Relaxed structures: Pm-3m KMgF3(100) on F-43m BN(100)

4 cells of KMgF3(100) on 10 of BN(100), with [001] along [02-1]; the film is strained by +2.2% and +2.2% in the plane and −1.0% along its normal. The learned potential PET-MAD placed the film on the substrate, for up to three pairs of terminations. DFT then relaxed up to 6 Å on each side of the interface, with the rest of the substrate held and the rest of the film rigid, and the same atoms of each slab alone.

The interface (80 B, 60 F, 20 K, 20 Mg and 80 N atoms), relaxed in r2SCAN+rVV10:
260
Lattice="-2.5531 7.6592 0 -7.6592 -2.5531 0 0 0 46.08" pbc="T T F"
B -5.109 0.002 6.666
B -0.003 0.002 6.666
B -7.662 2.555 6.666
B -2.556 2.555 6.666
B -5.109 5.108 6.666
N -7.661 -1.284 7.049
N -5.107 -1.267 7.046
N -7.66 1.286 7.046
N -5.107 1.27 7.049
N -2.554 1.286 7.046
N -7.661 3.823 7.049
N -5.107 3.839 7.046
N -2.554 3.823 7.049
N -5.107 6.376 7.049
N -2.554 6.392 7.046
B -6.383 -1.276 7.954
B -3.828 -1.276 7.954
B -6.382 1.277 7.954
B -3.83 1.277 7.954
B -1.276 1.277 7.954
B -8.935 3.831 7.954
B -6.383 3.83 7.954
B -3.828 3.83 7.954
B -1.277 3.83 7.954
B -3.83 6.383 7.954
N -6.395 0 8.861
N -3.817 0 8.861
N -1.289 0 8.861
N -8.948 2.553 8.861
N -6.37 2.553 8.861
N -3.842 2.553 8.861
N -1.264 2.553 8.861
N -8.923 5.106 8.861
N -6.395 5.106 8.861
N -3.817 5.106 8.861
B -7.658 0.001 9.768
B -5.106 0 9.768
B -2.552 0.001 9.768
B 0 0 9.768
B -7.659 2.553 9.768
B -5.105 2.554 9.768
B -2.553 2.553 9.768
B -7.658 5.107 9.768
B -5.106 5.106 9.768
B -2.552 5.107 9.768
N -7.659 -1.276 10.658
N -5.106 -1.276 10.658
N -7.659 1.276 10.658
N -5.106 1.277 10.658
N -2.553 1.276 10.658
N -7.659 3.83 10.658
N -5.106 3.83 10.658
N -2.553 3.83 10.658
N -5.106 6.383 10.658
N -2.553 6.383 10.658
B -6.383 -1.276 11.56
B -3.83 -1.276 11.56
B -6.383 1.276 11.56
B -3.83 1.276 11.56
B -1.276 1.277 11.56
B -8.936 3.83 11.56
B -6.383 3.83 11.56
B -3.83 3.83 11.56
B -1.276 3.83 11.56
B -3.83 6.383 11.56
N -6.383 0 12.463
N -3.83 0 12.463
N -1.276 0 12.463
N -8.936 2.553 12.463
N -6.383 2.553 12.463
N -3.83 2.553 12.463
N -1.276 2.553 12.463
N -8.936 5.106 12.463
N -6.383 5.106 12.463
N -3.83 5.106 12.463
B -7.659 0 13.366
B -5.106 0 13.366
B -2.553 0 13.366
B 0 0 13.366
B -7.659 2.553 13.366
B -5.106 2.553 13.366
B -2.553 2.553 13.366
B -7.659 5.106 13.366
B -5.106 5.106 13.366
B -2.553 5.106 13.366
N -7.659 -1.276 14.268
N -5.106 -1.276 14.268
N -7.659 1.276 14.268
N -5.106 1.277 14.268
N -2.553 1.276 14.268
N -7.659 3.83 14.268
N -5.106 3.83 14.268
N -2.553 3.83 14.268
N -5.106 6.383 14.268
N -2.553 6.383 14.268
B -6.383 -1.276 15.171
B -3.83 -1.276 15.171
B -6.383 1.276 15.171
B -3.83 1.276 15.171
B -1.276 1.277 15.171
B -8.936 3.83 15.171
B -6.383 3.83 15.171
B -3.83 3.83 15.171
B -1.276 3.83 15.171
B -3.83 6.383 15.171
N -6.383 0 16.074
N -3.83 0 16.074
N -1.276 0 16.074
N -8.936 2.553 16.074
N -6.383 2.553 16.074
N -3.83 2.553 16.074
N -1.276 2.553 16.074
N -8.936 5.106 16.074
N -6.383 5.106 16.074
N -3.83 5.106 16.074
B -7.656 -0.001 16.985
B -5.11 0 16.978
B -2.556 -0.002 16.977
B -0.004 0.005 16.975
B -2.551 2.547 16.97
B -7.654 2.551 16.973
B -5.103 2.555 16.978
B -7.664 5.108 16.976
B -5.107 5.107 16.971
B -2.551 5.109 16.966
N -7.67 -1.292 17.889
N -5.129 -1.266 17.875
N -7.642 1.295 17.883
N -5.097 1.272 17.886
N -2.555 1.277 17.877
N -7.656 3.812 17.878
N -5.096 3.842 17.877
N -2.54 3.819 17.852
N -5.119 6.367 17.875
N -2.556 6.403 17.872
B -6.407 -1.293 18.803
B -8.937 1.31 18.759
B -6.346 1.301 18.802
B -3.818 1.268 18.794
B -1.298 1.268 18.797
B -8.94 3.826 18.777
B -6.368 3.845 18.791
B -3.788 3.869 18.758
B -6.42 6.35 18.774
B -3.845 6.377 18.783
N -6.434 -0.004 19.714
N -3.834 -0.005 19.689
N -1.354 -0.002 19.722
N -8.957 2.534 19.681
N -3.787 2.549 19.688
N -6.284 2.555 19.737
N -1.255 2.552 19.67
N -8.931 5.106 19.728
N -6.447 5.115 19.677
N -3.778 5.095 19.662
B -2.611 -0.226 20.313
B -7.689 0.21 20.256
B -5.007 2.808 20.252
B -7.668 4.831 20.271
B -2.545 5.311 20.254
Mg -5.136 -0.47 21.248
Mg -2.486 2.937 21.316
F -2.69 -0.806 21.606
Mg -0.393 0.141 21.554
F -7.83 0.905 21.573
F -4.941 3.47 21.556
F -7.618 4.175 21.58
F -2.56 5.85 21.626
Mg -6.686 2.459 21.832
F -6.566 -1.431 22.181
F -5.296 1.107 22.221
F -1.736 1.458 22.153
F -2.477 3.669 23.46
K -4.854 5.141 23.634
F -6.57 2.689 23.741
F -4.622 -1.296 23.818
F -0.877 -0.22 23.764
K -3.499 1.089 23.947
K -8.736 3.99 23.935
K -7.478 -0.046 23.99
F -4.286 3.143 25.622
Mg -2.382 3.769 25.643
Mg -4.834 -1.301 25.727
Mg -1.025 -0.079 25.723
F -5.538 0.636 25.71
F -8.142 1.863 25.719
F -1.702 1.865 25.705
Mg -6.213 2.543 25.708
F -2.967 5.658 25.722
F -6.785 -1.925 25.772
F -2.918 -0.676 25.816
F -6.81 4.435 25.807
F -4.891 -1.319 27.68
K -7.444 -0.042 27.68
F -1.061 -0.042 27.68
K -3.614 1.234 27.68
F -6.167 2.511 27.68
K -8.72 3.787 27.68
F -2.337 3.787 27.68
K -4.891 5.064 27.68
F -6.805 -1.957 29.636
Mg -4.891 -1.319 29.636
F -2.976 -0.681 29.636
Mg -1.061 -0.042 29.636
F -5.529 0.596 29.636
F -8.082 1.872 29.636
F -1.699 1.872 29.636
Mg -6.167 2.511 29.636
F -4.252 3.149 29.636
Mg -2.337 3.787 29.636
F -6.805 4.425 29.636
F -2.976 5.702 29.636
F -4.891 -1.319 31.592
K -7.444 -0.042 31.592
F -1.061 -0.042 31.592
K -3.614 1.234 31.592
F -6.167 2.511 31.592
K -8.72 3.787 31.592
F -2.337 3.787 31.592
K -4.891 5.064 31.592
F -6.805 -1.957 33.548
Mg -4.891 -1.319 33.548
F -2.976 -0.681 33.548
Mg -1.061 -0.042 33.548
F -5.529 0.596 33.548
F -8.082 1.872 33.548
F -1.699 1.872 33.548
Mg -6.167 2.511 33.548
F -4.252 3.149 33.548
Mg -2.337 3.787 33.548
F -6.805 4.425 33.548
F -2.976 5.702 33.548
F -4.891 -1.319 35.513
K -7.445 -0.046 35.494
F -1.062 -0.042 35.513
K -3.615 1.231 35.494
F -6.168 2.511 35.513
K -8.721 3.784 35.494
F -2.338 3.787 35.513
K -4.892 5.06 35.494
F -6.805 -1.958 37.465
Mg -4.893 -1.319 37.485
F -2.976 -0.681 37.465
Mg -1.063 -0.042 37.485
F -5.528 0.597 37.465
F -8.082 1.872 37.465
F -1.698 1.873 37.465
Mg -6.17 2.511 37.485
F -4.252 3.148 37.465
Mg -2.34 3.787 37.485
F -6.804 4.426 37.465
F -2.975 5.703 37.465
K -7.442 -0.042 39.336
K -3.612 1.234 39.336
K -8.718 3.787 39.336
K -4.889 5.064 39.336
F -4.894 -1.318 39.44
F -1.064 -0.041 39.44
F -6.17 2.512 39.44
F -2.34 3.788 39.44

The strained slab of Pm-3m KMgF3(100) alone (60 F, 20 K and 20 Mg atoms), relaxed in r2SCAN+rVV10:
100
Lattice="-2.5531 7.6592 0 -7.6592 -2.5531 0 0 0 30.72" pbc="T T F"
F -6.831 -1.928 6.509
F -3.001 -0.651 6.511
F -5.557 0.624 6.504
F -8.108 1.902 6.511
F -1.726 1.902 6.506
F -4.278 3.179 6.509
F -6.834 4.455 6.508
F -3.005 5.73 6.508
Mg -4.916 -1.288 6.616
Mg -1.086 -0.012 6.615
Mg -6.192 2.54 6.615
Mg -2.364 3.817 6.614
F -4.918 -1.288 8.537
K -7.466 -0.01 8.472
F -1.086 -0.013 8.538
K -3.635 1.264 8.479
F -6.193 2.538 8.537
K -8.744 3.814 8.472
F -2.363 3.817 8.536
K -4.914 5.094 8.473
F -6.83 -1.929 10.491
Mg -4.916 -1.29 10.499
F -3.001 -0.651 10.489
Mg -1.086 -0.013 10.499
F -5.555 0.624 10.49
F -8.107 1.901 10.489
F -1.726 1.901 10.489
Mg -6.192 2.54 10.499
F -4.277 3.177 10.489
Mg -2.363 3.817 10.499
F -6.831 4.454 10.489
F -3.002 5.73 10.489
F -4.915 -1.29 12.456
K -7.468 -0.014 12.456
F -1.085 -0.014 12.456
K -3.638 1.263 12.456
F -6.191 2.539 12.456
K -8.744 3.816 12.456
F -2.361 3.816 12.456
K -4.915 5.093 12.456
F -6.829 -1.928 14.412
Mg -4.915 -1.29 14.412
F -3 -0.652 14.412
Mg -1.085 -0.014 14.412
F -5.553 0.625 14.412
F -8.106 1.901 14.412
F -1.723 1.901 14.412
Mg -6.191 2.539 14.412
F -4.276 3.178 14.412
Mg -2.361 3.816 14.412
F -6.829 4.454 14.412
F -3 5.731 14.412
F -4.915 -1.29 16.368
K -7.468 -0.014 16.368
F -1.085 -0.014 16.368
K -3.638 1.263 16.368
F -6.191 2.539 16.368
K -8.744 3.816 16.368
F -2.361 3.816 16.368
K -4.915 5.093 16.368
F -6.829 -1.928 18.324
Mg -4.915 -1.29 18.324
F -3 -0.652 18.324
Mg -1.085 -0.014 18.324
F -5.553 0.625 18.324
F -8.106 1.901 18.324
F -1.723 1.901 18.324
Mg -6.191 2.539 18.324
F -4.276 3.178 18.324
Mg -2.361 3.816 18.324
F -6.829 4.454 18.324
F -3 5.731 18.324
F -4.915 -1.29 20.289
K -7.469 -0.017 20.27
F -1.086 -0.013 20.289
K -3.639 1.26 20.27
F -6.192 2.54 20.289
K -8.745 3.813 20.27
F -2.362 3.816 20.289
K -4.916 5.089 20.27
F -6.829 -1.929 22.241
F -3 -0.652 22.241
F -5.552 0.625 22.241
F -8.106 1.901 22.241
F -1.722 1.902 22.241
F -4.276 3.177 22.241
F -6.828 4.455 22.241
F -2.999 5.731 22.241
Mg -4.917 -1.29 22.261
Mg -1.087 -0.014 22.261
Mg -6.194 2.539 22.261
Mg -2.364 3.816 22.261
K -7.466 -0.014 24.112
K -3.636 1.263 24.112
K -8.742 3.816 24.112
K -4.913 5.092 24.112
F -4.918 -1.289 24.216
F -1.088 -0.012 24.216
F -6.194 2.541 24.216
F -2.365 3.817 24.216

The strained slab of Pm-3m KMgF3(100) alone (60 F, 20 K and 20 Mg atoms), relaxed in r2SCAN+rVV10:
100
Lattice="-2.5531 7.6592 0 -7.6592 -2.5531 0 0 0 30.72" pbc="T T F"
F -5.887 -1.673 6.51
F -2.058 -0.397 6.51
F -7.164 2.156 6.51
F -3.334 3.433 6.51
K -4.609 0.879 6.611
K -0.779 2.155 6.611
K -5.885 4.708 6.612
K -2.056 5.985 6.611
Mg -5.887 -1.674 8.459
F -3.972 -1.036 8.487
Mg -2.057 -0.397 8.459
F -6.525 0.241 8.487
F -0.142 0.241 8.487
F -2.695 1.518 8.487
Mg -7.163 2.156 8.459
F -5.248 2.794 8.487
Mg -3.334 3.432 8.459
F -7.801 4.071 8.487
F -1.419 4.07 8.487
F -3.972 5.347 8.487
F -5.886 -1.674 10.436
F -2.057 -0.397 10.436
F -7.163 2.156 10.436
F -3.333 3.433 10.436
K -4.608 0.879 10.452
K -0.779 2.156 10.452
K -5.885 4.709 10.452
K -2.055 5.985 10.452
Mg -5.886 -1.674 12.399
F -3.971 -1.035 12.399
Mg -2.056 -0.397 12.399
F -6.524 0.241 12.399
F -0.141 0.241 12.399
F -2.694 1.518 12.399
Mg -7.162 2.156 12.399
F -5.247 2.794 12.399
Mg -3.333 3.433 12.399
F -7.801 4.071 12.399
F -1.418 4.071 12.399
F -3.971 5.347 12.399
F -5.886 -1.674 14.356
F -2.056 -0.397 14.356
K -4.609 0.88 14.356
F -7.162 2.156 14.356
K -0.78 2.156 14.356
F -3.333 3.433 14.356
K -5.886 4.709 14.356
K -2.056 5.986 14.356
Mg -5.886 -1.674 16.312
F -3.971 -1.035 16.312
Mg -2.056 -0.397 16.312
F -6.524 0.241 16.312
F -0.141 0.241 16.312
F -2.694 1.518 16.312
Mg -7.162 2.156 16.312
F -5.247 2.794 16.312
Mg -3.333 3.433 16.312
F -7.801 4.071 16.312
F -1.418 4.071 16.312
F -3.971 5.347 16.312
F -5.886 -1.674 18.268
F -2.056 -0.397 18.268
K -4.609 0.88 18.268
F -7.162 2.156 18.268
K -0.78 2.156 18.268
F -3.333 3.433 18.268
K -5.886 4.709 18.268
K -2.056 5.986 18.268
Mg -5.885 -1.673 20.225
F -3.973 -1.036 20.235
Mg -2.055 -0.397 20.225
F -6.528 0.239 20.235
F -0.143 0.241 20.235
F -2.699 1.516 20.235
Mg -7.161 2.156 20.225
F -5.249 2.794 20.235
Mg -3.332 3.433 20.225
F -7.805 4.069 20.235
F -1.419 4.071 20.235
F -3.975 5.346 20.235
F -5.886 -1.673 22.186
F -2.057 -0.397 22.186
K -4.611 0.878 22.246
F -7.163 2.156 22.186
K -0.782 2.154 22.246
F -3.333 3.433 22.186
K -5.888 4.707 22.246
K -2.059 5.984 22.246
Mg -5.889 -1.673 24.109
Mg -2.06 -0.397 24.109
Mg -7.166 2.156 24.109
Mg -3.336 3.433 24.109
F -3.974 -1.034 24.211
F -6.531 0.239 24.213
F -0.144 0.242 24.211
F -2.702 1.516 24.213
F -5.25 2.795 24.211
F -7.808 4.069 24.213
F -1.421 4.072 24.211
F -3.978 5.345 24.213

The interface (80 B, 60 F, 20 K, 20 Mg and 80 N atoms), relaxed in r2SCAN+rVV10:
260
Lattice="-2.5531 7.6592 0 -7.6592 -2.5531 0 0 0 48" pbc="T T F"
N -5.109 -1.272 6.561
N -7.662 1.281 6.561
N -2.555 1.281 6.561
N -5.109 3.834 6.561
N -2.556 6.387 6.561
B -6.102 -1.276 7.514
B -4.116 -1.275 7.515
B -8.655 1.277 7.514
B -6.669 1.278 7.515
B -3.549 1.277 7.514
B -1.563 1.278 7.515
B -9.222 3.831 7.515
B -6.102 3.83 7.514
B -4.116 3.831 7.515
B -3.549 6.383 7.514
N -6.384 0 8.34
N -3.83 0 8.34
N -1.278 0 8.34
N -8.937 2.553 8.34
N -6.383 2.553 8.34
N -3.831 2.553 8.34
N -1.277 2.553 8.34
N -8.936 5.106 8.34
N -6.384 5.106 8.34
N -3.83 5.106 8.34
B -7.659 -2.532 9.264
B -7.659 -0.02 9.264
B -5.106 0.021 9.264
B -2.553 -0.02 9.264
B -5.106 2.533 9.264
B -7.659 2.574 9.264
B -2.553 2.574 9.264
B -7.659 5.086 9.264
B -5.106 5.127 9.264
B -2.553 5.086 9.264
N -5.107 -1.276 10.145
N -7.66 1.277 10.145
N -2.554 1.277 10.145
N -5.107 3.83 10.145
N -2.554 6.383 10.145
N -7.66 -1.277 10.154
N -5.107 1.276 10.154
N -7.66 3.829 10.154
N -2.554 3.829 10.154
N -5.107 6.383 10.154
B -6.383 -1.276 11.054
B -3.83 -1.276 11.054
B -6.383 1.276 11.054
B -3.83 1.276 11.054
B -1.276 1.277 11.054
B -8.936 3.83 11.054
B -6.383 3.83 11.054
B -3.83 3.83 11.054
B -1.276 3.83 11.054
B -3.83 6.383 11.054
N -6.383 0 11.957
N -3.83 0 11.957
N -1.276 0 11.957
N -8.936 2.553 11.957
N -6.383 2.553 11.957
N -3.83 2.553 11.957
N -1.276 2.553 11.957
N -8.936 5.106 11.957
N -6.383 5.106 11.957
N -3.83 5.106 11.957
B -7.659 0 12.859
B -5.106 0 12.859
B -2.553 0 12.859
B 0 0 12.859
B -7.659 2.553 12.859
B -5.106 2.553 12.859
B -2.553 2.553 12.859
B -7.659 5.106 12.859
B -5.106 5.106 12.859
B -2.553 5.106 12.859
N -7.659 -1.276 13.762
N -5.106 -1.276 13.762
N -7.659 1.276 13.762
N -5.106 1.277 13.762
N -2.553 1.276 13.762
N -7.659 3.83 13.762
N -5.106 3.83 13.762
N -2.553 3.83 13.762
N -5.106 6.383 13.762
N -2.553 6.383 13.762
B -6.383 -1.276 14.665
B -3.83 -1.276 14.665
B -6.383 1.276 14.665
B -3.83 1.276 14.665
B -1.276 1.277 14.665
B -8.936 3.83 14.665
B -6.383 3.83 14.665
B -3.83 3.83 14.665
B -1.276 3.83 14.665
B -3.83 6.383 14.665
N -6.383 0 15.567
N -3.83 0 15.567
N -1.276 0 15.567
N -8.936 2.553 15.567
N -6.383 2.553 15.567
N -3.83 2.553 15.567
N -1.276 2.553 15.567
N -8.936 5.106 15.567
N -6.383 5.106 15.567
N -3.83 5.106 15.567
B -7.659 0 16.47
B -5.106 0 16.47
B -2.553 0 16.47
B 0 0 16.47
B -7.659 2.553 16.47
B -5.106 2.553 16.47
B -2.553 2.553 16.47
B -7.659 5.106 16.47
B -5.106 5.106 16.47
B -2.553 5.106 16.47
N -7.656 -1.276 17.374
N -5.105 -1.277 17.368
N -7.658 1.276 17.37
N -5.108 1.277 17.373
N -2.552 1.277 17.37
N -7.658 3.829 17.373
N -5.104 3.829 17.37
N -2.55 3.829 17.373
N -5.106 6.383 17.371
N -2.55 6.383 17.368
B -6.364 -1.278 18.273
B -3.846 -1.277 18.271
B -8.918 1.276 18.275
B -6.399 1.276 18.274
B -3.813 1.276 18.272
B -1.291 1.276 18.273
B -8.95 3.831 18.272
B -6.365 3.83 18.273
B -3.844 3.831 18.273
B -3.812 6.385 18.269
N -6.381 -0.004 19.186
N -3.828 -0.001 19.182
N -1.273 -0.002 19.185
N -8.931 2.557 19.185
N -6.379 2.551 19.188
N -3.827 2.553 19.188
N -1.276 2.555 19.19
N -8.933 5.106 19.19
N -6.381 5.107 19.185
N -3.826 5.111 19.181
B -7.657 -2.271 20.029
B -7.659 -0.277 20.034
B -2.551 -0.284 20.028
B -5.103 0.28 20.021
B -5.1 2.27 20.034
B -7.654 2.832 20.033
B -2.554 2.84 20.036
B -7.656 4.825 20.032
B -2.552 4.83 20.02
B -5.104 5.395 20.027
N -2.553 3.842 20.95
N -7.668 -1.276 20.952
N -5.098 1.27 20.95
N -7.644 3.829 20.953
N -5.109 6.384 20.951
F -7.512 1.275 23.583
F -3.674 2.54 23.605
F -8.778 5.111 23.605
F -4.941 6.378 23.625
K -4.95 0.009 23.716
K -1.113 1.275 23.723
K -6.241 3.823 23.705
K -2.393 5.09 23.717
Mg -7.505 1.274 25.549
F -6.865 -0.638 25.582
F -3.037 0.634 25.593
F -5.592 1.911 25.579
Mg -3.675 2.548 25.557
F -8.141 3.187 25.579
F -1.759 3.188 25.583
F -4.312 4.461 25.589
Mg -8.779 5.104 25.557
F -6.865 5.74 25.589
Mg -4.949 6.377 25.57
F -3.033 7.017 25.593
K -4.953 -0.003 27.549
F -7.504 1.274 27.53
K -1.12 1.274 27.549
F -3.676 2.549 27.533
K -6.228 3.824 27.548
F -8.779 5.103 27.533
K -2.396 5.102 27.549
F -4.95 6.377 27.538
F -6.866 -0.642 29.498
F -3.036 0.634 29.498
Mg -7.504 1.272 29.498
F -5.589 1.911 29.498
Mg -3.674 2.549 29.498
F -8.142 3.187 29.498
F -1.76 3.187 29.498
F -4.313 4.464 29.498
Mg -8.78 5.102 29.498
F -6.866 5.74 29.498
Mg -4.951 6.378 29.498
F -3.036 7.017 29.498
K -4.951 -0.004 31.455
F -7.504 1.272 31.455
K -1.121 1.272 31.455
F -3.674 2.549 31.455
K -6.227 3.826 31.455
F -8.78 5.102 31.455
K -2.398 5.102 31.455
F -4.951 6.378 31.455
F -6.866 -0.642 33.411
F -3.036 0.634 33.411
Mg -7.504 1.272 33.411
F -5.589 1.911 33.411
Mg -3.674 2.549 33.411
F -8.142 3.187 33.411
F -1.76 3.187 33.411
F -4.313 4.464 33.411
Mg -8.78 5.102 33.411
F -6.866 5.74 33.411
Mg -4.951 6.378 33.411
F -3.036 7.017 33.411
K -4.951 -0.004 35.367
F -7.504 1.272 35.367
K -1.121 1.272 35.367
F -3.674 2.549 35.367
K -6.227 3.826 35.367
F -8.78 5.102 35.367
K -2.398 5.102 35.367
F -4.951 6.378 35.367
F -6.87 -0.644 37.334
F -3.04 0.632 37.334
Mg -7.503 1.273 37.324
F -5.591 1.911 37.334
Mg -3.674 2.549 37.324
F -8.146 3.185 37.334
F -1.761 3.187 37.334
F -4.317 4.462 37.334
Mg -8.78 5.102 37.324
F -6.867 5.74 37.334
Mg -4.95 6.379 37.324
F -3.038 7.017 37.334
K -4.953 -0.006 39.345
F -7.504 1.273 39.285
K -1.124 1.271 39.345
F -3.675 2.549 39.285
K -6.23 3.824 39.345
F -8.781 5.102 39.285
K -2.4 5.101 39.345
F -4.951 6.379 39.285
Mg -7.507 1.273 41.208
Mg -3.678 2.549 41.208
Mg -8.784 5.102 41.208
Mg -4.954 6.379 41.208
F -6.873 -0.644 41.312
F -3.043 0.632 41.312
F -5.592 1.912 41.31
F -8.15 3.185 41.312
F -1.762 3.188 41.31
F -4.32 4.462 41.312
F -6.868 5.741 41.31
F -3.039 7.018 41.31
